Relaxed structures from a DFT study of the gas-phase ligand exchange WOCl4 + Zn(C2H5)2 → WO(C2H5)Cl3 + Zn(C2H5)Cl

They can include metastable forms and fragments. Learned potentials proposed many of the starting structures.

The products' complex (4 C, 4 Cl, 10 H, 1 O, 1 W and 1 Zn atoms, singlet), relaxed in ωB97X-D3(BJ):
21
pbc="F F F"
W 1.361 1.291 0.939
Cl 3.608 1.366 0.885
Cl -0.972 0.535 0.751
Cl 0.861 1.967 -1.287
Cl 1.74 -1.007 -0.298
O 1.032 2.746 1.686
Zn -0.187 -0.383 -1.388
C -1.401 -0.807 -2.863
H -1.891 -1.774 -2.654
H -0.807 -0.96 -3.78
C -2.452 0.29 -3.08
H -3.071 0.447 -2.181
H -1.985 1.261 -3.318
H -3.139 0.049 -3.91
C 1.092 0.194 2.738
H 0.257 0.667 3.272
H 2.018 0.573 3.221
C 1.007 -1.321 2.799
H 0.141 -1.687 2.228
H 0.882 -1.644 3.845
H 1.906 -1.804 2.395

The products' complex (4 C, 4 Cl, 10 H, 1 O, 1 W and 1 Zn atoms, singlet), relaxed in ωB97X-D3(BJ):
21
pbc="F F F"
W -0.675 1.415 -1.148
Cl -0.308 0.241 0.996
Cl -0.842 1.941 -3.338
Cl 1.696 1.344 -1.046
Cl -0.361 -1.035 -2.06
O -0.939 2.922 -0.484
Zn 1.21 -1.103 -0.368
C 2.676 -2.172 0.367
H 3.375 -2.423 -0.449
H 2.271 -3.133 0.726
C 3.412 -1.443 1.5
H 3.847 -0.489 1.157
H 2.736 -1.201 2.337
H 4.239 -2.047 1.914
C -2.604 0.722 -0.669
H -2.644 -0.374 -0.682
H -3.012 1.083 -1.644
C -3.37 1.328 0.496
H -2.925 1.014 1.451
H -4.417 0.984 0.486
H -3.364 2.426 0.458
